Relaxed crystal structures

KNO3 (Pnma), relaxed in HSE06:
{"group": "Pnma", "cell": {"a": 6.568, "b": 5.443, "c": 9.218}, "sites": [["K", "4c", 0.2458, 0.25, 0.0836], ["N", "4c", 0.0837, 0.25, 0.7458], ["O", "4c", 0.0869, 0.25, 0.6111], ["O", "8d", 0.0841, 0.0523, 0.8133]]}

KPO3 (Pnma), relaxed in HSE06:
{"group": "Pnma", "cell": {"a": 4.457, "b": 5.905, "c": 12.706}, "sites": [["K", "4c", 0.2259, 0.25, 0.0887], ["P", "4c", 0.3216, 0.25, 0.8262], ["O", "4c", 0.1662, 0.25, 0.7119], ["O", "8d", 0.2357, 0.5336, 0.3822]]}

KPO3 (P21/c), no spin, relaxed in HSE06:
{"group": "P2_1/c", "cell": {"a": 5.76, "b": 12.984, "c": 4.563, "beta": 90.53}, "sites": [["K", "4e", 0.3217, 0.1105, 0.2211], ["P", "4e", 0.1817, 0.8215, 0.303], ["O", "4e", 0.252, 0.7177, 0.127], ["O", "4e", 0.3494, 0.9044, 0.2332], ["O", "4e", -0.0718, 0.8393, 0.2783]]}

BaTeS3 (Pnma), relaxed in HSE06:
{"group": "Pnma", "cell": {"a": 7.544, "b": 6.976, "c": 11.08}, "sites": [["Ba", "4c", 0.2425, 0.25, 0.0862], ["Te", "4c", 0.4766, 0.25, 0.755], ["S", "4c", 0.1225, 0.25, 0.5574], ["S", "8d", 0.1186, 0.5111, 0.84]]}

Rb2Te3 (Pnma), relaxed in HSE06:
{"group": "Pnma", "cell": {"a": 16.136, "b": 10.769, "c": 4.876}, "sites": [["Rb", "8d", 0.1227, 0.0312, 0.2115], ["Te", "4c", 0.0165, 0.25, 0.6923], ["Te", "4c", 0.2428, 0.25, 0.7907], ["Te", "4c", 0.3777, 0.25, 0.1511]]}

KSiH3 (Pnma), relaxed in HSE06:
{"group": "Pnma", "cell": {"a": 8.834, "b": 5.41, "c": 6.865}, "sites": [["K", "4c", 0.1864, 0.25, 0.1552], ["Si", "4c", 0.0476, 0.25, 0.6515], ["H", "4c", 0.3771, 0.25, 0.8068], ["H", "8d", 0.0808, 0.0432, 0.8008]]}

PbCO3 (Pnma), relaxed in HSE06:
{"group": "Pnma", "cell": {"a": 6.235, "b": 5.189, "c": 8.502}, "sites": [["Pb", "4c", 0.2477, 0.25, 0.083], ["C", "4c", 0.0848, 0.25, 0.7384], ["O", "4c", 0.0917, 0.25, 0.5876], ["O", "8d", 0.0872, 0.0361, 0.8139]]}

CsSO2F (Pnma), relaxed in HSE06:
{"group": "Pnma", "cell": {"a": 9.043, "b": 6.463, "c": 8.015}, "sites": [["Cs", "4c", 0.1824, 0.25, 0.1276], ["S", "4c", 0.0382, 0.25, 0.6672], ["O", "8d", 0.0711, 0.0626, 0.7633], ["F", "4c", 0.186, 0.25, 0.5342]]}

RbF·H2O (Pnma), relaxed in HSE06:
{"group": "Pnma", "cell": {"a": 8.048, "b": 4.204, "c": 8.585}, "sites": [["Rb", "4c", 0.2385, 0.25, 0.0334], ["O", "4c", 0.5152, 0.25, 0.8154], ["H", "8d", 0.0398, 0.0632, 0.7498], ["F", "4c", 0.4066, 0.25, 0.3489]]}
